Relaxed structures from a DFT study of these cases:
- Mo(CO)6 adsorbed on a full inhibitor layer of trimethoxy(propyl)silane (bound by Si(nPr)(OMe)3 → SiC5H13O2* + CH2O* + ½ H2; 2.0 per nm²) on bare W(110)
- the reaction [C5H13O2Si]* + Mo(CO)6 → [C5H13O2Si]Mo(CO)5* + CO at a full inhibitor layer of trimethoxy(propyl)silane (bound by Si(nPr)(OMe)3 → SiC5H13O2* + CH2O* + ½ H2; 2.0 per nm²) on bare W(110)
- the reaction Mo(CO)6 → Mo(CO)5* + CO* at a full inhibitor layer of trimethoxy(propyl)silane (bound by Si(nPr)(OMe)3 → SiC5H13O2* + CH2O* + ½ H2; 2.0 per nm²) on bare W(110)
- Mo(CO)6 adsorbed on a full inhibitor layer of trimethoxy(propyl)silane (bound by Si(nPr)(OMe)3 → SiC5H13O2* + CH2O* + ½ H2; 2.0 per nm²), less one molecule per cell, on bare W(110)
- the reaction Mo(CO)6 → Mo(CO)5* + CO* at a full inhibitor layer of trimethoxy(propyl)silane (bound by Si(nPr)(OMe)3 → SiC5H13O2* + CH2O* + ½ H2; 2.0 per nm²), less one molecule per cell, on bare W(110)

They can include metastable forms and reference structures, such as a clean host or a free molecule. Learned potentials proposed many of the starting structures, and made any amorphous part.

A slab (C18H30MoO12Si2W84), relaxed in r2SCAN+rVV10 with the first 42 atoms held:
147
Lattice="12.9382 0 0 -5.9863 11.47 0 0 0 27.5" pbc="T T F"
W 3.862 0.273 6
W 11.586 0.819 6
W 6.373 1.365 6
W 1.159 1.912 6
W 8.883 2.458 6
W 3.669 3.004 6
W -1.545 3.55 6
W 6.179 4.096 6
W 0.965 4.643 6
W 8.69 5.189 6
W 3.476 5.735 6
W -1.738 6.281 6
W 5.986 6.827 6
W 0.772 7.374 6
W 8.497 7.92 6
W 3.283 8.466 6
W -1.931 9.012 6
W 5.793 9.558 6
W 0.579 10.104 6
W -4.635 10.651 6
W 3.09 11.197 6
W 0 0 8.235
W 7.724 0.546 8.235
W 2.51 1.092 8.235
W 10.235 1.639 8.235
W 5.021 2.185 8.235
W -0.193 2.731 8.235
W 7.531 3.277 8.235
W 2.317 3.823 8.235
W 10.042 4.37 8.235
W 4.828 4.916 8.235
W -0.386 5.462 8.235
W 7.338 6.008 8.235
W 2.124 6.554 8.235
W -3.09 7.101 8.235
W 4.635 7.647 8.235
W -0.579 8.193 8.235
W 7.145 8.739 8.235
W 1.931 9.285 8.235
W -3.283 9.832 8.235
W 4.441 10.378 8.235
W -0.772 10.924 8.235
W 6.01 6.816 10.445
W 3.865 0.28 10.496
W 11.577 0.816 10.467
W 6.374 1.355 10.473
W 1.155 1.927 10.469
W 8.881 2.451 10.465
W 3.677 2.992 10.479
W -1.548 3.546 10.475
W 6.181 4.101 10.485
W 0.961 4.664 10.454
W 8.707 5.196 10.489
W 3.485 5.729 10.485
W -1.737 6.292 10.467
W 0.803 7.374 10.454
W 8.495 7.911 10.491
W 3.268 8.455 10.477
W -1.941 9.009 10.475
W 5.783 9.554 10.463
W 0.563 10.107 10.474
W -4.648 10.659 10.455
W 3.083 11.184 10.476
W 7.717 0.553 12.613
W 10.229 1.615 12.646
W -0.202 2.725 12.628
W 7.574 3.258 12.616
W 10.074 4.346 12.597
W 4.832 4.93 12.637
W -0.378 5.433 12.607
W 4.596 7.661 12.641
W -0.55 8.135 12.601
W 7.174 8.755 12.647
W 4.462 10.385 12.63
W 6.934 11.466 12.601
W 2.445 1.093 12.697
W 5.038 2.173 12.72
W 2.335 3.824 12.682
W 7.362 5.998 12.737
W 2.126 6.51 12.742
W -3.048 7.162 12.746
W 1.915 9.314 12.686
W -3.32 9.833 12.655
W -0.793 10.934 12.668
O -2.045 10.037 14.286
O 8.549 6.552 14.419
C -1.948 8.593 14.357
C 7.412 7.37 14.506
H -0.835 8.38 14.588
H 7.679 8.468 14.668
Si 3.076 2.779 14.836
Si 3.479 7.942 14.836
O 2.336 9.264 14.824
O 2.548 1.098 14.897
O 4.775 2.377 14.883
O 2.308 6.668 14.952
H 6.739 7.048 15.302
H -2.453 8.22 15.25
H -4.727 11.076 15.44
H 0.58 1.246 15.566
C 1.478 0.638 15.724
H 6.418 1.451 15.667
H 0.673 5.687 15.677
H 0.69 10.08 15.745
H 4.903 0.511 15.789
O 6.977 4.256 15.825
H 0.563 7.458 15.764
H 5.718 9.53 15.76
H 2.167 11.075 15.785
C 5.347 1.507 15.868
C 1.231 6.602 15.882
C 1.775 10.055 15.868
O 10.993 1.503 16.186
H 3.619 5.325 16.389
C 7.897 4.059 16.47
C 4.296 8.096 16.532
C 2.763 3.364 16.61
O -1.826 6.145 16.552
H 4.956 7.226 16.644
C 10.411 2.336 16.704
H 1.72 3.693 16.692
C 5.114 9.385 16.665
H 4.441 10.249 16.696
H 1.783 0.679 16.773
H 2.036 9.632 16.84
H 5.169 1.922 16.863
H 1.632 6.579 16.899
H 4.745 4.136 16.973
C -2.433 5.278 16.978
C 3.708 4.475 17.068
H 2.862 2.502 17.284
H 3.567 8.017 17.351
Mo 9.414 3.751 17.824
H 6.737 8.575 17.85
C 6.018 9.399 17.891
H 6.58 10.333 17.962
C 3.455 4.911 18.507
C 8.293 2.23 18.611
H 2.424 5.251 18.641
H 4.121 5.724 18.805
H 5.44 9.283 18.812
O 7.65 1.37 19.005
C 8.468 5.112 19.027
H 3.611 4.079 19.199
C 10.854 3.509 19.265
O 7.935 5.873 19.691
O -1.279 3.384 20.066

A slab (C12H30O6Si2W84), relaxed in r2SCAN+rVV10 with the first 42 atoms held:
134
Lattice="12.9382 0 0 -5.9863 11.47 0 0 0 27.5" pbc="T T F"
W 3.862 0.273 6
W 11.586 0.819 6
W 6.373 1.365 6
W 1.159 1.912 6
W 8.883 2.458 6
W 3.669 3.004 6
W -1.545 3.55 6
W 6.179 4.096 6
W 0.965 4.643 6
W 8.69 5.189 6
W 3.476 5.735 6
W -1.738 6.281 6
W 5.986 6.827 6
W 0.772 7.374 6
W 8.497 7.92 6
W 3.283 8.466 6
W -1.931 9.012 6
W 5.793 9.558 6
W 0.579 10.104 6
W -4.635 10.651 6
W 3.09 11.197 6
W 0 0 8.235
W 7.724 0.546 8.235
W 2.51 1.092 8.235
W 10.235 1.639 8.235
W 5.021 2.185 8.235
W -0.193 2.731 8.235
W 7.531 3.277 8.235
W 2.317 3.823 8.235
W 10.042 4.37 8.235
W 4.828 4.916 8.235
W -0.386 5.462 8.235
W 7.338 6.008 8.235
W 2.124 6.554 8.235
W -3.09 7.101 8.235
W 4.635 7.647 8.235
W -0.579 8.193 8.235
W 7.145 8.739 8.235
W 1.931 9.285 8.235
W -3.283 9.832 8.235
W 4.441 10.378 8.235
W -0.772 10.924 8.235
W 6.01 6.815 10.447
W 3.864 0.279 10.496
W 11.578 0.817 10.466
W 6.374 1.355 10.471
W 1.155 1.927 10.471
W 8.882 2.452 10.462
W 3.677 2.992 10.479
W -1.548 3.545 10.476
W 6.18 4.102 10.486
W 0.962 4.663 10.453
W 8.707 5.196 10.492
W 3.485 5.73 10.485
W -1.737 6.29 10.466
W 0.803 7.373 10.453
W 8.495 7.912 10.491
W 3.269 8.455 10.477
W -1.941 9.009 10.474
W 5.783 9.554 10.463
W 0.563 10.107 10.474
W -4.646 10.66 10.455
W 3.084 11.185 10.476
W 7.718 0.555 12.61
W 10.229 1.616 12.645
W -0.202 2.723 12.632
W 7.576 3.259 12.614
W 10.072 4.346 12.601
W 4.833 4.93 12.643
W -0.377 5.432 12.603
W 4.595 7.661 12.643
W -0.548 8.135 12.597
W 7.172 8.755 12.644
W 4.463 10.386 12.63
W 6.935 11.467 12.603
W 2.443 1.092 12.705
W 5.042 2.171 12.713
W 2.336 3.826 12.679
W 7.361 5.994 12.744
W 2.125 6.512 12.742
W -3.046 7.163 12.746
W 1.914 9.316 12.684
W -3.321 9.835 12.657
W -0.794 10.932 12.668
O -2.046 10.024 14.291
O 8.554 6.564 14.409
C -1.94 8.579 14.36
C 7.417 7.377 14.504
H -0.824 8.375 14.586
H 7.684 8.476 14.66
Si 3.1 2.793 14.827
Si 3.469 7.952 14.831
O 2.316 9.264 14.822
O 2.566 1.118 14.908
O 4.796 2.378 14.865
O 2.3 6.674 14.96
H 6.753 7.055 15.306
H -2.441 8.2 15.254
H -4.653 11.072 15.509
H 0.607 1.223 15.621
H 6.452 1.496 15.666
H 0.623 5.741 15.666
H 5.754 9.509 15.716
H 0.708 10.139 15.749
H 2.207 11.104 15.737
H 4.96 0.51 15.756
C 1.528 0.644 15.767
H 0.608 7.513 15.835
C 5.377 1.516 15.85
C 1.231 6.617 15.901
C 1.794 10.096 15.854
H 3.72 5.362 16.302
C 4.3 8.13 16.518
C 2.852 3.419 16.595
H 4.952 7.258 16.642
C 5.135 9.411 16.617
H 4.479 10.288 16.605
H 1.825 3.783 16.712
H 1.857 0.717 16.806
H 5.172 1.917 16.845
H 4.874 4.161 16.804
H 2.065 9.692 16.831
H 1.646 6.525 16.908
C 3.851 4.514 16.977
H 2.956 2.571 17.285
H 3.577 8.076 17.344
H 6.726 8.615 17.853
C 6.024 9.453 17.853
H 6.605 10.378 17.894
C 3.713 4.962 18.427
H 2.708 5.343 18.629
H 4.428 5.749 18.676
H 5.433 9.389 18.77
H 3.883 4.126 19.111

A slab (C18H30MoO12Si2W84), relaxed in r2SCAN+rVV10 with the first 42 atoms held:
147
Lattice="12.9382 0 0 -5.9863 11.47 0 0 0 27.5" pbc="T T F"
W 3.862 0.273 6
W 11.586 0.819 6
W 6.373 1.365 6
W 1.159 1.912 6
W 8.883 2.458 6
W 3.669 3.004 6
W -1.545 3.55 6
W 6.179 4.096 6
W 0.965 4.643 6
W 8.69 5.189 6
W 3.476 5.735 6
W -1.738 6.281 6
W 5.986 6.827 6
W 0.772 7.374 6
W 8.497 7.92 6
W 3.283 8.466 6
W -1.931 9.012 6
W 5.793 9.558 6
W 0.579 10.104 6
W -4.635 10.651 6
W 3.09 11.197 6
W 0 0 8.235
W 7.724 0.546 8.235
W 2.51 1.092 8.235
W 10.235 1.639 8.235
W 5.021 2.185 8.235
W -0.193 2.731 8.235
W 7.531 3.277 8.235
W 2.317 3.823 8.235
W 10.042 4.37 8.235
W 4.828 4.916 8.235
W -0.386 5.462 8.235
W 7.338 6.008 8.235
W 2.124 6.554 8.235
W -3.09 7.101 8.235
W 4.635 7.647 8.235
W -0.579 8.193 8.235
W 7.145 8.739 8.235
W 1.931 9.285 8.235
W -3.283 9.832 8.235
W 4.441 10.378 8.235
W -0.772 10.924 8.235
W 8.88 2.465 10.448
W 3.703 2.976 10.43
W 6.16 4.123 10.445
W -1.79 6.299 10.439
W 5.985 6.83 10.436
W -4.629 10.65 10.437
W 3.878 0.257 10.472
W 11.637 0.824 10.455
W 6.398 1.351 10.484
W 1.172 1.915 10.506
W -1.565 3.549 10.522
W 0.95 4.647 10.468
W 8.672 5.204 10.469
W 3.461 5.718 10.511
W 0.785 7.357 10.486
W 8.48 7.923 10.487
W 3.256 8.452 10.48
W -1.94 9.006 10.467
W 5.79 9.571 10.473
W 0.58 10.11 10.48
W 3.096 11.201 10.493
W 2.503 1.032 12.646
W 5.048 2.108 12.638
W 7.493 3.337 12.604
W 4.875 4.956 12.642
W 4.561 7.638 12.648
W -0.571 8.166 12.608
W 7.168 8.779 12.627
W 4.444 10.321 12.604
W 7.718 0.548 12.689
W 10.373 1.535 12.671
W 2.556 3.746 12.681
W 9.94 4.377 12.678
W -0.616 5.532 12.662
W 7.333 6.027 12.718
W -3.106 7.179 12.735
W 1.919 9.332 12.702
W -3.298 9.824 12.65
W -0.778 10.923 12.67
W -0.042 2.851 12.751
W 2.076 6.45 12.816
W -5.969 11.463 12.751
C 0.959 4.733 13.663
C 9.089 2.668 13.918
C 11.949 1.389 14.153
O 7.864 2.104 14.271
O -2.03 10.058 14.297
O 1.209 3.661 14.43
O 8.481 6.604 14.396
C -1.981 8.618 14.362
C 7.351 7.421 14.481
H -0.871 8.352 14.582
H 7.623 8.523 14.636
O 12.631 0.389 14.719
O 5.087 2.171 14.825
Si 3.494 2.788 14.847
O 2.325 9.291 14.831
O 2.613 1.325 14.899
Si 3.506 8.008 14.867
Mo 10.911 3.12 15.009
O 2.375 6.723 15.061
H 6.682 7.106 15.28
H -2.487 8.244 15.255
H 5.141 0.232 15.562
H 5.771 9.703 15.575
H 4.506 5.378 15.655
H -4.214 11.091 15.672
C 5.524 1.222 15.813
H 6.607 1.236 15.827
C -2.298 4.969 15.762
H 0.676 10.037 15.798
H 2.103 11.11 15.766
H 0.648 7.543 15.892
C 1.764 10.078 15.879
C 2.246 0.527 16.042
H 0.79 5.778 15.969
C 1.342 6.714 16.05
H 6.357 3.792 16.133
O -2.335 5.991 16.305
H 4.391 10.507 16.255
C 9.818 2.237 16.39
C -0.566 3.093 16.405
C 5.104 9.695 16.443
C 3.425 3.697 16.482
C 4.377 8.347 16.507
H 3.137 0.268 16.614
H 2.424 4.119 16.581
C 4.48 4.811 16.597
H 1.542 1.082 16.658
H 5.1 7.548 16.699
H 5.148 1.532 16.789
H 2.083 9.694 16.848
C 5.897 4.363 16.941
H 1.797 6.789 17.041
O 9.121 1.699 17.14
H 6.537 5.23 17.124
O 0.168 3.038 17.29
H 3.528 2.987 17.312
H 4.14 5.522 17.358
H 3.68 8.321 17.356
H 6.41 10.986 17.586
C 5.908 10.021 17.693
H 5.914 3.752 17.848
H 6.669 9.258 17.878
H 5.266 10.07 18.576
